Relaxed structures from a DFT study of interstitial H in a stack of monoclinic ZrO2(010) between TiN(001) electrodes with 5.5 more O per nm²

They can include metastable forms and reference structures, such as a clean host or a free molecule. Learned potentials proposed many of the starting structures, and made any amorphous part.

A periodic cell (HN60O124Ti60Zr56), relaxed in r2SCAN:
301
Lattice="10.6607 0 0 3.6445 10.1684 0 0.5174 -0.2549 30.6042" pbc="T T T"
Ti 5.844 7.697 0.007
N 11.263 2.247 0.116
N 11.97 6.393 0.142
Ti 9.883 6.651 0.06
N 6.13 9.839 0.11
N 8.945 0.409 0.197
N 4.849 1.306 0.15
N 7.224 3.029 0.159
N 3.064 3.89 0.199
N 9.58 4.689 0.25
N 5.42 5.617 0.198
N 7.852 7.232 0.232
N 3.692 8.127 0.201
N 10.237 8.935 0.224
Ti 11.337 2.145 2.135
N 0.374 0.074 2.224
Ti 8.992 0.488 2.196
N 6.895 0.912 2.196
Ti 4.809 1.34 2.179
N 2.747 1.755 2.193
N 9.275 2.581 2.196
Ti 7.217 3.012 2.216
N 5.131 3.458 2.173
Ti 3.05 3.824 2.228
N 11.668 4.281 2.172
N 7.511 5.133 2.224
N 3.38 6.015 2.195
N 9.913 6.812 2.214
N 5.772 7.71 2.199
Ti 3.699 8.179 2.217
N 12.292 8.529 2.196
N 8.161 9.378 2.163
Ti 6.067 9.876 2.181
Ti 9.594 4.663 2.256
Ti 5.433 5.574 2.263
Ti 11.986 6.405 2.252
Ti 7.846 7.241 2.271
Ti 10.24 8.97 2.261
N 8.963 0.488 4.343
Ti 6.902 0.909 4.342
N 4.821 1.327 4.309
Ti 2.749 1.746 4.326
N 11.351 2.173 4.317
Ti 9.292 2.586 4.337
N 7.216 3.021 4.32
Ti 5.132 3.438 4.33
N 3.069 3.868 4.326
Ti 11.678 4.267 4.306
N 9.6 4.7 4.347
Ti 7.519 5.128 4.348
N 5.451 5.576 4.34
Ti 3.38 5.995 4.322
N 11.979 6.404 4.331
Ti 9.909 6.82 4.34
Ti 5.763 7.71 4.326
N 3.697 8.123 4.345
N 10.222 8.953 4.339
Ti 8.153 9.393 4.282
N 6.08 9.814 4.312
Ti 0.362 0.081 4.377
N 7.837 7.262 4.351
Ti 12.293 8.544 4.353
Ti 4.814 1.28 6.426
N 2.762 1.745 6.444
Ti 7.248 3.001 6.417
N 5.154 3.438 6.446
Ti 3.054 3.853 6.437
Ti 9.613 4.662 6.437
Ti 5.451 5.602 6.427
Ti 11.99 6.39 6.415
Ti 7.825 7.309 6.437
Ti 3.7 8.108 6.447
Ti 10.196 8.974 6.429
N 8.146 9.383 6.438
N 0.35 0.071 6.514
Ti 8.962 0.525 6.458
N 6.897 0.906 6.479
Ti 11.351 2.191 6.487
N 9.295 2.589 6.479
N 11.676 4.285 6.5
N 7.532 5.141 6.462
N 3.385 5.996 6.523
N 9.902 6.823 6.483
N 5.757 7.707 6.482
N 12.286 8.545 6.496
Ti 6.085 9.82 6.45
N 4.868 1.362 8.411
N 3.132 3.796 8.426
N 5.499 5.533 8.412
N 11.956 6.46 8.405
N 5.995 9.817 8.431
N 11.398 2.164 8.481
N 7.239 3.011 8.503
Ti 5.155 3.404 8.546
N 9.577 4.676 8.466
N 7.865 7.292 8.501
N 10.195 8.944 8.47
N 8.937 0.544 8.598
Ti 9.926 6.753 8.635
N 3.675 8.102 8.601
Ti 0.307 0.139 8.724
Ti 6.915 0.952 8.672
Ti 7.493 5.125 8.672
Ti 5.747 7.828 8.743
Ti 12.253 8.483 8.689
Ti 3.329 5.987 8.783
Ti 2.877 1.64 9.01
Ti 11.782 4.263 8.952
Ti 9.351 2.698 9.063
Ti 8.284 9.247 9.056
H 5.379 5.619 10.134
O 3.664 0.414 10.303
O 2.199 5.247 10.293
O 5.079 3.334 10.515
O 10.693 3.605 10.488
O 7.449 5.051 10.519
O 10.135 6.278 10.505
O 6.041 8.078 10.524
O 10.726 0.56 10.638
O 6.809 0.835 10.604
O 4.581 5.919 10.621
O 12.005 8.593 10.574
O 2.454 2.548 10.687
O 8.907 8.658 10.761
O 8.576 2.538 10.944
Zr 8.772 0.29 11.5
Zr 3.491 4.307 11.55
Zr 9.124 4.672 11.549
Zr 6.418 2.521 11.858
Zr 11.505 2.16 11.966
Zr 10.558 7.628 11.973
Zr 7.828 9.833 12.01
Zr 5.221 7.266 12.183
O 4.885 1.337 12.832
O 3.551 6.158 12.784
O 9.038 6.313 12.811
O 10.033 1.108 13.002
O 12.026 8.897 13.042
O 2.157 0.969 13.117
O 2.243 3.576 13.079
O 4.96 3.747 13.12
O 7.651 3.732 13.098
O 10.319 3.651 13.103
O 7.46 1.137 13.156
O 4.128 8.636 13.175
O 6.719 8.615 13.174
O 11.574 6.357 13.329
O 9.375 8.847 13.255
O 6.338 6.2 13.442
Zr 13.272 7.425 14.071
Zr 3.572 2.307 14.174
Zr 8.909 2.358 14.19
Zr 8.022 7.322 14.244
Zr 6.217 4.547 14.635
Zr 11.557 4.653 14.58
Zr 5.332 9.646 14.597
Zr 10.731 9.724 14.643
O 3.435 0.583 15.29
O 2.558 5.714 15.31
O 8.716 0.666 15.405
O 7.907 5.658 15.396
O 2.132 3.212 15.689
O 4.782 3.203 15.67
O 7.459 3.178 15.735
O 10.142 3.256 15.669
O 3.89 8.308 15.681
O 6.559 8.301 15.746
O 9.245 8.292 15.727
O 11.896 8.329 15.698
O 0.765 0.646 15.985
O 6.062 0.648 16.008
O 10.589 5.715 16.041
O 5.252 5.681 16.063
Zr 3.535 4.624 16.753
Zr 8.901 4.594 16.816
Zr 8.015 9.684 16.782
Zr 13.363 9.692 16.77
Zr 6.174 2.319 17.236
Zr 11.522 2.33 17.209
Zr 5.306 7.402 17.223
Zr 10.652 7.416 17.225
O 4.451 1.239 17.921
O 9.811 1.249 17.931
O 3.578 6.331 17.911
O 8.942 6.325 17.939
O 2.285 3.712 18.252
O 4.95 3.712 18.33
O 7.621 3.705 18.286
O 10.294 3.714 18.332
O 4.097 8.804 18.337
O 6.762 8.79 18.274
O 9.426 8.807 18.344
O 12.095 8.794 18.253
O 1.797 1.236 18.656
O 7.121 1.233 18.674
O 6.253 6.326 18.692
O 11.589 6.332 18.694
Zr 3.511 2.323 19.382
Zr 8.854 2.31 19.39
Zr 7.989 7.402 19.395
Zr 13.323 7.409 19.39
Zr 6.225 4.601 19.834
Zr 11.557 4.608 19.829
Zr 5.373 9.687 19.831
Zr 10.7 9.683 19.834
O 3.46 0.594 20.525
O 8.787 0.593 20.53
O 2.636 5.673 20.52
O 7.959 5.671 20.527
O 2.125 3.212 20.935
O 4.79 3.205 20.873
O 10.113 3.211 20.868
O 3.94 8.289 20.878
O 6.598 8.292 20.943
O 9.266 8.285 20.88
O 11.932 8.29 20.932
O 7.456 3.213 20.967
O 0.774 0.606 21.266
O 6.129 0.587 21.292
O 5.302 5.667 21.311
O 10.621 5.67 21.302
Zr 3.569 4.592 22
Zr 8.895 4.59 22.014
Zr 8.034 9.675 21.997
Zr 13.378 9.684 21.992
Zr 6.185 2.324 22.439
Zr 11.506 2.338 22.429
Zr 10.658 7.399 22.429
Zr 5.338 7.391 22.453
O 4.479 1.218 23.14
O 3.609 6.308 23.149
O 8.929 6.321 23.146
O 9.796 1.226 23.182
O 2.3 3.721 23.489
O 7.65 3.709 23.544
O 10.304 3.72 23.534
O 4.085 8.776 23.525
O 6.759 8.769 23.484
O 9.424 8.782 23.534
O 12.088 8.794 23.465
O 4.975 3.699 23.554
O 1.817 1.23 23.807
O 7.15 1.264 23.882
O 6.258 6.298 23.933
O 11.621 6.313 23.88
Zr 3.516 2.304 24.582
Zr 8.887 2.328 24.643
Zr 7.967 7.366 24.611
Zr 13.3 7.373 24.59
Zr 5.308 9.725 25.017
Zr 10.673 9.712 24.975
Zr 6.272 4.562 25.104
Zr 11.597 4.62 25.079
O 3.333 0.611 25.734
O 7.918 5.716 25.833
O 8.639 0.696 25.878
O 2.614 5.683 25.876
O 4.829 3.128 26.082
O 2.186 3.17 26.136
O 10.214 3.275 26.053
O 3.839 8.301 26.05
O 9.198 8.286 26.089
O 11.884 8.383 26.089
O 6.488 8.34 26.187
O 5.876 0.539 26.338
O 11.244 0.671 26.312
O 7.523 3.236 26.306
O 10.566 5.837 26.406
O 5.194 5.603 26.466
Zr 7.894 9.656 27.212
Zr 13.312 9.674 27.244
Zr 3.609 4.417 27.277
Zr 9.08 4.668 27.274
Zr 5.12 7.336 27.523
Zr 6.218 2.113 27.558
Zr 11.564 2.251 27.637
Zr 10.584 7.643 27.595
O 4.435 1.139 28.377
O 4.202 8.92 28.469
O 10.033 3.309 28.58
O 2.066 3.784 28.632
O 12.263 8.377 28.637
O 2.091 0.8 28.664
O 7.445 0.953 28.684
O 10.216 0.977 28.699
O 5.29 3.513 28.707
O 3.9 5.989 28.668
O 9.146 8.787 28.669
O 7.775 4.828 28.771
O 10.147 6.159 28.818
O 6.578 7.6 28.794
Ti 0.766 -0.118 29.964
Ti 3.361 1.228 30.053
Ti 9.806 2.394 30.259
Ti 7.399 0.756 30.482
Ti 12.306 4.008 30.527
Ti 7.971 4.881 30.53
Ti 12.688 8.292 30.546
Ti 5.529 3.333 30.576
Ti 3.897 5.886 30.569
Ti 8.817 9.013 30.592

A periodic cell (HN60O124Ti60Zr56), relaxed in r2SCAN:
301
Lattice="10.6607 0 0 3.6445 10.1684 0 0.5174 -0.2549 30.6042" pbc="T T T"
Ti 5.851 7.718 0.01
N 11.264 2.266 0.12
N 11.974 6.412 0.144
Ti 9.889 6.666 0.062
N 6.138 9.858 0.112
N 8.95 0.43 0.201
N 4.853 1.327 0.153
N 7.228 3.049 0.165
N 3.069 3.906 0.201
N 5.428 5.635 0.196
N 7.859 7.25 0.234
N 3.698 8.15 0.197
N 10.243 8.958 0.23
N 9.586 4.707 0.256
Ti 11.343 2.165 2.136
N 0.382 0.096 2.226
Ti 8.995 0.508 2.201
N 6.901 0.934 2.201
Ti 4.816 1.362 2.185
N 2.753 1.777 2.201
N 9.281 2.602 2.202
Ti 7.223 3.035 2.218
N 5.137 3.481 2.177
Ti 3.056 3.846 2.229
N 11.675 4.302 2.175
N 7.517 5.154 2.231
N 3.386 6.037 2.187
N 9.919 6.833 2.219
N 5.779 7.734 2.197
Ti 3.704 8.204 2.215
N 12.299 8.549 2.197
N 8.167 9.401 2.166
Ti 6.075 9.9 2.18
Ti 9.599 4.686 2.262
Ti 5.443 5.592 2.262
Ti 11.991 6.428 2.252
Ti 7.856 7.265 2.274
Ti 10.246 8.989 2.266
N 8.97 0.51 4.348
N 4.828 1.353 4.319
Ti 2.757 1.767 4.333
N 11.36 2.196 4.322
Ti 9.302 2.603 4.341
N 7.222 3.042 4.318
Ti 5.136 3.462 4.334
N 3.076 3.892 4.332
Ti 11.685 4.286 4.31
N 9.61 4.721 4.348
N 5.455 5.605 4.334
Ti 3.388 6.023 4.307
N 11.986 6.426 4.336
Ti 9.919 6.844 4.348
N 7.843 7.289 4.349
Ti 5.768 7.743 4.316
N 3.704 8.147 4.346
N 10.229 8.977 4.344
Ti 8.158 9.418 4.287
N 6.089 9.839 4.321
Ti 0.372 0.105 4.376
Ti 6.906 0.934 4.351
Ti 7.525 5.153 4.37
Ti 12.302 8.568 4.356
Ti 4.813 1.314 6.441
Ti 7.253 3.011 6.416
N 5.161 3.477 6.447
Ti 3.061 3.894 6.446
Ti 9.649 4.677 6.428
Ti 5.418 5.651 6.415
Ti 12.016 6.415 6.425
Ti 7.827 7.356 6.424
Ti 10.208 9 6.433
N 0.359 0.092 6.516
Ti 8.971 0.546 6.463
N 6.903 0.932 6.487
N 2.772 1.772 6.452
Ti 11.368 2.21 6.496
N 9.305 2.611 6.484
N 11.687 4.308 6.509
N 7.538 5.173 6.459
N 3.39 6.025 6.493
N 9.912 6.845 6.489
N 5.764 7.733 6.483
Ti 3.712 8.123 6.457
N 12.295 8.567 6.5
N 8.152 9.412 6.459
Ti 6.089 9.835 6.481
N 4.88 1.437 8.419
N 3.15 3.857 8.449
N 5.494 5.587 8.414
N 11.973 6.479 8.425
N 5.99 9.836 8.442
N 11.417 2.176 8.484
N 7.246 3.053 8.497
Ti 5.173 3.489 8.547
N 9.579 4.696 8.469
Ti 7.503 5.183 8.488
N 7.864 7.303 8.496
N 10.205 8.96 8.468
N 8.941 0.566 8.604
Ti 9.934 6.762 8.641
N 3.687 8.12 8.59
Ti 0.329 0.163 8.73
Ti 6.919 0.99 8.664
Ti 12.257 8.501 8.68
Ti 5.742 7.778 8.815
Ti 3.367 6.013 8.914
Ti 2.905 1.657 9.025
Ti 11.765 4.283 8.953
Ti 8.295 9.236 9.029
Ti 9.327 2.713 9.05
O 3.734 0.409 10.277
O 2.102 5.184 10.337
O 10.683 3.57 10.481
O 10.103 6.237 10.513
O 10.735 0.552 10.636
O 6.817 0.816 10.603
O 5.206 3.489 10.552
O 7.401 5.197 10.55
O 4.367 6.096 10.589
O 6.097 8.155 10.562
O 12.013 8.578 10.573
O 2.514 2.519 10.699
H 6.506 4.829 10.681
O 8.928 8.615 10.742
O 8.532 2.579 10.918
Zr 8.777 0.268 11.489
Zr 3.529 4.407 11.552
Zr 9.15 4.619 11.575
Zr 6.364 2.416 11.92
Zr 11.538 2.155 11.955
Zr 10.565 7.594 11.972
Zr 7.801 9.741 11.972
Zr 5.204 7.227 12.145
O 4.854 1.241 12.837
O 9.069 6.259 12.84
O 3.626 6.064 12.925
O 10.025 1.115 12.977
O 12.029 8.87 13.042
O 2.135 0.941 13.119
O 2.239 3.569 13.069
O 10.307 3.645 13.09
O 4.947 3.655 13.138
O 7.627 3.685 13.079
O 7.46 1.088 13.163
O 4.117 8.594 13.156
O 6.705 8.572 13.193
O 9.37 8.797 13.242
O 11.61 6.326 13.307
O 6.357 6.14 13.381
Zr 13.276 7.4 14.088
Zr 3.55 2.278 14.158
Zr 8.9 2.33 14.192
Zr 8.014 7.281 14.237
Zr 6.191 4.527 14.631
Zr 11.556 4.634 14.581
Zr 5.324 9.612 14.594
Zr 10.717 9.685 14.641
O 3.409 0.561 15.3
O 8.704 0.641 15.401
O 7.868 5.637 15.408
O 2.51 5.708 15.363
O 2.117 3.189 15.68
O 4.76 3.18 15.675
O 7.442 3.156 15.722
O 10.13 3.234 15.659
O 3.881 8.289 15.679
O 6.549 8.271 15.749
O 9.234 8.269 15.72
O 11.888 8.303 15.696
O 0.749 0.623 15.977
O 6.05 0.624 15.997
O 5.223 5.669 16.041
O 10.55 5.702 16.016
Zr 3.522 4.599 16.756
Zr 8.887 4.573 16.809
Zr 8.003 9.662 16.774
Zr 13.353 9.674 16.77
Zr 6.161 2.295 17.23
Zr 11.514 2.303 17.204
Zr 5.3 7.378 17.227
Zr 10.641 7.39 17.221
O 4.446 1.214 17.923
O 9.803 1.228 17.928
O 3.586 6.303 17.927
O 8.939 6.298 17.942
O 2.276 3.687 18.25
O 4.943 3.689 18.33
O 7.611 3.682 18.28
O 10.286 3.693 18.323
O 4.091 8.784 18.332
O 6.756 8.77 18.275
O 9.421 8.781 18.339
O 12.088 8.772 18.251
O 1.791 1.213 18.651
O 7.115 1.212 18.666
O 6.257 6.3 18.681
O 11.589 6.305 18.68
Zr 3.506 2.303 19.381
Zr 8.846 2.293 19.386
Zr 7.984 7.384 19.393
Zr 13.317 7.39 19.387
Zr 6.218 4.581 19.832
Zr 11.549 4.588 19.825
Zr 5.367 9.668 19.829
Zr 10.693 9.665 19.83
O 3.452 0.577 20.525
O 8.78 0.577 20.526
O 2.622 5.658 20.523
O 7.949 5.655 20.528
O 2.118 3.195 20.933
O 4.782 3.189 20.873
O 10.106 3.196 20.864
O 3.933 8.274 20.875
O 6.592 8.274 20.941
O 9.26 8.271 20.878
O 11.926 8.274 20.929
O 7.45 3.196 20.963
O 0.768 0.591 21.264
O 6.123 0.573 21.289
O 5.293 5.654 21.304
O 10.613 5.657 21.295
Zr 3.563 4.579 21.997
Zr 8.89 4.577 22.01
Zr 8.029 9.661 21.996
Zr 13.373 9.671 21.989
Zr 6.179 2.31 22.438
Zr 11.502 2.323 22.428
Zr 10.654 7.385 22.427
Zr 5.333 7.377 22.45
O 4.476 1.205 23.14
O 3.607 6.296 23.149
O 8.927 6.308 23.144
O 9.792 1.214 23.18
O 2.297 3.709 23.488
O 7.646 3.698 23.541
O 10.302 3.708 23.532
O 4.082 8.764 23.524
O 6.755 8.758 23.481
O 9.421 8.769 23.534
O 12.085 8.783 23.463
O 4.972 3.687 23.554
O 1.816 1.22 23.806
O 7.147 1.253 23.88
O 6.257 6.286 23.928
O 11.621 6.302 23.878
Zr 3.515 2.294 24.583
Zr 8.884 2.32 24.641
Zr 7.965 7.358 24.608
Zr 13.3 7.366 24.59
Zr 5.307 9.716 25.016
Zr 10.671 9.702 24.973
Zr 6.269 4.554 25.103
Zr 11.596 4.612 25.077
O 3.334 0.601 25.736
O 7.918 5.707 25.827
O 8.637 0.69 25.876
O 2.614 5.678 25.875
O 4.826 3.125 26.083
O 2.186 3.166 26.136
O 10.211 3.269 26.052
O 3.841 8.295 26.051
O 9.196 8.275 26.092
O 11.886 8.376 26.087
O 6.489 8.33 26.181
O 5.877 0.527 26.341
O 11.246 0.668 26.31
O 7.521 3.231 26.306
O 10.567 5.83 26.407
O 5.197 5.601 26.467
Zr 7.892 9.64 27.215
Zr 13.315 9.674 27.242
Zr 3.61 4.42 27.278
Zr 9.079 4.665 27.268
Zr 5.123 7.336 27.528
Zr 6.213 2.106 27.555
Zr 11.564 2.253 27.636
Zr 10.588 7.642 27.595
O 4.434 1.131 28.377
O 4.207 8.927 28.465
O 10.036 3.318 28.584
O 2.068 3.789 28.632
O 12.264 8.386 28.639
O 2.089 0.812 28.667
O 7.448 0.968 28.689
O 10.215 0.982 28.696
O 5.292 3.511 28.708
O 3.906 5.992 28.67
O 9.159 8.793 28.671
O 7.775 4.846 28.766
O 10.155 6.164 28.823
O 6.587 7.631 28.791
Ti 0.767 -0.108 29.961
Ti 3.369 1.242 30.049
Ti 9.811 2.409 30.263
Ti 7.406 0.771 30.486
Ti 12.313 4.024 30.524
Ti 7.974 4.901 30.522
Ti 12.693 8.31 30.548
Ti 5.536 3.345 30.577
Ti 3.905 5.902 30.578
Ti 8.826 9.033 30.594

A periodic cell (HN60O124Ti60Zr56), relaxed in r2SCAN:
301
Lattice="10.6607 0 0 3.6445 10.1684 0 0.5174 -0.2549 30.6042" pbc="T T T"
Ti 5.846 7.705 0.013
N 11.261 2.256 0.119
N 11.969 6.401 0.145
Ti 9.881 6.661 0.063
N 6.134 9.844 0.116
N 8.945 0.417 0.198
N 4.849 1.312 0.154
N 7.223 3.036 0.162
N 3.063 3.893 0.2
N 5.421 5.624 0.201
N 7.853 7.239 0.245
N 3.692 8.137 0.2
N 10.236 8.941 0.231
N 9.577 4.698 0.256
Ti 11.338 2.151 2.138
N 0.376 0.081 2.225
Ti 8.99 0.494 2.198
N 6.895 0.917 2.199
Ti 4.809 1.343 2.188
N 2.747 1.761 2.197
N 9.274 2.589 2.197
Ti 7.217 3.022 2.222
N 5.13 3.467 2.175
Ti 3.051 3.832 2.228
N 11.668 4.29 2.174
N 7.51 5.141 2.234
N 3.381 6.021 2.191
N 9.914 6.821 2.223
N 5.774 7.717 2.207
Ti 3.702 8.187 2.22
N 12.291 8.537 2.197
N 8.161 9.385 2.177
Ti 6.07 9.882 2.189
Ti 9.593 4.671 2.257
Ti 5.435 5.58 2.263
Ti 11.983 6.416 2.254
Ti 7.846 7.252 2.291
Ti 10.238 8.977 2.266
N 8.964 0.497 4.342
Ti 6.899 0.917 4.346
N 4.821 1.336 4.314
Ti 2.752 1.752 4.332
N 11.353 2.182 4.316
Ti 9.291 2.594 4.337
N 7.214 3.026 4.321
Ti 5.129 3.445 4.33
N 3.068 3.876 4.328
Ti 11.68 4.276 4.306
N 9.599 4.708 4.348
N 5.451 5.584 4.348
Ti 3.383 6.006 4.311
N 11.982 6.412 4.333
Ti 5.759 7.718 4.333
N 3.697 8.132 4.346
N 10.221 8.96 4.347
Ti 8.153 9.405 4.301
N 6.082 9.821 4.324
Ti 0.365 0.09 4.375
Ti 7.517 5.135 4.359
Ti 9.913 6.828 4.353
N 7.836 7.268 4.385
Ti 12.295 8.551 4.357
Ti 8.967 0.538 6.447
Ti 4.81 1.293 6.427
Ti 7.241 3.014 6.405
N 5.148 3.442 6.449
Ti 3.058 3.874 6.433
Ti 9.623 4.665 6.443
Ti 12.006 6.392 6.412
Ti 7.817 7.298 6.429
Ti 3.7 8.114 6.444
Ti 10.2 8.98 6.446
N 0.351 0.082 6.509
N 6.9 0.916 6.478
N 2.762 1.757 6.452
Ti 11.357 2.201 6.47
N 9.295 2.597 6.474
N 11.68 4.295 6.49
N 7.53 5.145 6.475
Ti 5.43 5.617 6.453
N 3.385 6.006 6.495
N 9.904 6.828 6.5
N 5.756 7.711 6.51
N 12.29 8.559 6.494
N 8.145 9.381 6.489
Ti 6.08 9.821 6.46
N 4.87 1.351 8.415
N 3.127 3.837 8.439
N 5.482 5.507 8.42
N 11.973 6.469 8.421
N 5.985 9.834 8.445
N 11.4 2.176 8.479
N 7.238 3.024 8.514
N 9.602 4.674 8.458
N 10.219 8.976 8.464
N 8.944 0.556 8.595
Ti 5.131 3.438 8.579
Ti 10.02 6.727 8.627
N 7.85 7.311 8.592
N 3.674 8.133 8.592
Ti 0.312 0.17 8.739
Ti 6.931 0.966 8.673
Ti 7.452 5.023 8.666
Ti 12.26 8.536 8.685
Ti 5.654 7.861 8.788
Ti 3.343 5.971 8.915
Ti 2.85 1.683 9.014
Ti 11.762 4.241 8.961
Ti 8.275 9.427 9.011
Ti 9.361 2.69 9.082
H 7.828 7.154 9.609
O 3.674 0.459 10.302
O 2.09 5.179 10.331
O 5.086 3.367 10.527
O 10.656 3.579 10.486
O 7.493 5.104 10.504
O 10.117 6.287 10.498
O 6.074 8.128 10.54
O 10.724 0.57 10.632
O 6.81 0.832 10.597
O 4.337 6.088 10.576
O 12.015 8.598 10.573
O 2.437 2.551 10.67
O 8.887 8.686 10.718
O 8.554 2.536 10.954
Zr 8.774 0.291 11.511
Zr 3.527 4.405 11.547
Zr 9.119 4.657 11.566
Zr 6.4 2.499 11.873
Zr 11.527 2.174 11.977
Zr 10.569 7.624 11.974
Zr 7.805 9.8 11.995
Zr 5.207 7.209 12.133
O 4.882 1.296 12.829
O 9.065 6.302 12.822
O 3.623 6.073 12.919
O 10.041 1.105 13.001
O 12.03 8.891 13.045
O 2.159 0.952 13.101
O 2.255 3.576 13.071
O 10.328 3.643 13.11
O 4.976 3.702 13.12
O 7.655 3.721 13.094
O 4.13 8.592 13.144
O 7.462 1.126 13.157
O 6.712 8.591 13.176
O 9.374 8.832 13.236
O 11.606 6.347 13.302
O 6.367 6.167 13.394
Zr 13.283 7.413 14.081
Zr 3.577 2.298 14.152
Zr 8.911 2.35 14.191
Zr 8.016 7.31 14.234
Zr 6.208 4.547 14.628
Zr 11.56 4.647 14.581
Zr 5.327 9.626 14.577
Zr 10.722 9.715 14.638
O 3.422 0.575 15.282
O 8.706 0.662 15.405
O 2.52 5.725 15.358
O 7.883 5.662 15.406
O 2.125 3.207 15.681
O 4.771 3.2 15.667
O 7.453 3.177 15.728
O 10.137 3.251 15.67
O 3.886 8.306 15.671
O 6.551 8.293 15.741
O 9.239 8.292 15.717
O 11.892 8.325 15.694
O 0.76 0.637 15.972
O 6.053 0.646 15.998
O 5.233 5.684 16.044
O 10.56 5.719 16.016
Zr 3.528 4.616 16.751
Zr 8.894 4.591 16.809
Zr 8.006 9.682 16.77
Zr 13.36 9.689 16.764
Zr 6.169 2.314 17.229
Zr 11.521 2.319 17.2
Zr 5.305 7.395 17.221
Zr 10.648 7.41 17.217
O 4.447 1.234 17.917
O 9.81 1.242 17.927
O 3.589 6.32 17.922
O 8.945 6.317 17.941
O 2.282 3.704 18.25
O 12.094 8.789 18.25
O 4.949 3.706 18.329
O 7.618 3.7 18.283
O 10.291 3.708 18.326
O 4.096 8.798 18.33
O 6.761 8.785 18.271
O 9.425 8.8 18.338
O 1.795 1.229 18.652
O 7.118 1.229 18.667
O 6.259 6.318 18.682
O 11.592 6.322 18.68
Zr 3.51 2.318 19.378
Zr 8.852 2.306 19.384
Zr 7.989 7.399 19.389
Zr 13.321 7.404 19.384
Zr 6.224 4.597 19.83
Zr 11.554 4.603 19.823
Zr 5.371 9.682 19.826
Zr 10.697 9.679 19.827
O 3.457 0.59 20.523
O 8.784 0.59 20.526
O 2.628 5.671 20.521
O 7.954 5.669 20.527
O 2.122 3.208 20.933
O 4.787 3.201 20.872
O 10.11 3.208 20.865
O 3.937 8.286 20.874
O 6.596 8.288 20.941
O 9.264 8.283 20.878
O 11.929 8.287 20.93
O 7.454 3.209 20.965
O 0.772 0.602 21.264
O 6.127 0.584 21.29
O 5.297 5.665 21.306
O 10.617 5.668 21.297
Zr 3.566 4.591 21.995
Zr 8.892 4.588 22.009
Zr 8.032 9.672 21.994
Zr 13.376 9.682 21.987
Zr 6.182 2.321 22.436
Zr 11.504 2.335 22.426
Zr 5.336 7.389 22.449
Zr 10.657 7.396 22.425
O 4.477 1.216 23.139
O 3.608 6.306 23.148
O 8.928 6.319 23.145
O 9.794 1.224 23.179
O 2.298 3.719 23.488
O 7.648 3.708 23.543
O 10.303 3.718 23.532
O 4.084 8.774 23.524
O 6.758 8.767 23.483
O 9.423 8.779 23.533
O 12.087 8.792 23.464
O 4.973 3.697 23.554
O 1.815 1.229 23.807
O 7.148 1.262 23.881
O 6.258 6.296 23.93
O 11.62 6.311 23.88
Zr 3.515 2.304 24.58
Zr 8.886 2.327 24.64
Zr 7.967 7.365 24.609
Zr 13.3 7.372 24.588
Zr 5.308 9.723 25.015
Zr 10.673 9.71 24.972
Zr 6.271 4.561 25.102
Zr 11.596 4.618 25.077
O 3.334 0.611 25.734
O 7.918 5.715 25.831
O 8.639 0.695 25.876
O 2.613 5.682 25.875
O 4.828 3.129 26.083
O 2.185 3.17 26.136
O 10.212 3.274 26.053
O 3.84 8.3 26.05
O 9.197 8.284 26.091
O 11.885 8.382 26.089
O 6.489 8.34 26.188
O 5.877 0.537 26.339
O 11.246 0.67 26.312
O 7.523 3.237 26.308
O 10.566 5.835 26.41
O 5.195 5.605 26.466
Zr 7.894 9.656 27.21
Zr 13.313 9.675 27.242
Zr 3.608 4.421 27.276
Zr 9.078 4.667 27.272
Zr 5.121 7.337 27.526
Zr 6.216 2.113 27.558
Zr 11.564 2.253 27.637
Zr 10.586 7.643 27.594
O 4.434 1.138 28.379
O 4.203 8.924 28.468
O 10.035 3.314 28.583
O 2.065 3.788 28.632
O 12.261 8.382 28.64
O 2.09 0.805 28.669
O 7.443 0.959 28.688
O 10.214 0.98 28.698
O 5.292 3.514 28.71
O 3.902 5.991 28.67
O 9.146 8.789 28.674
O 7.778 4.838 28.774
O 10.152 6.166 28.825
O 6.579 7.606 28.799
Ti 0.765 -0.114 29.964
Ti 3.364 1.232 30.057
Ti 9.806 2.398 30.261
Ti 7.397 0.763 30.486
Ti 12.308 4.014 30.524
Ti 7.971 4.888 30.532
Ti 12.689 8.299 30.547
Ti 5.531 3.335 30.579
Ti 3.898 5.893 30.576
Ti 8.818 9.017 30.589
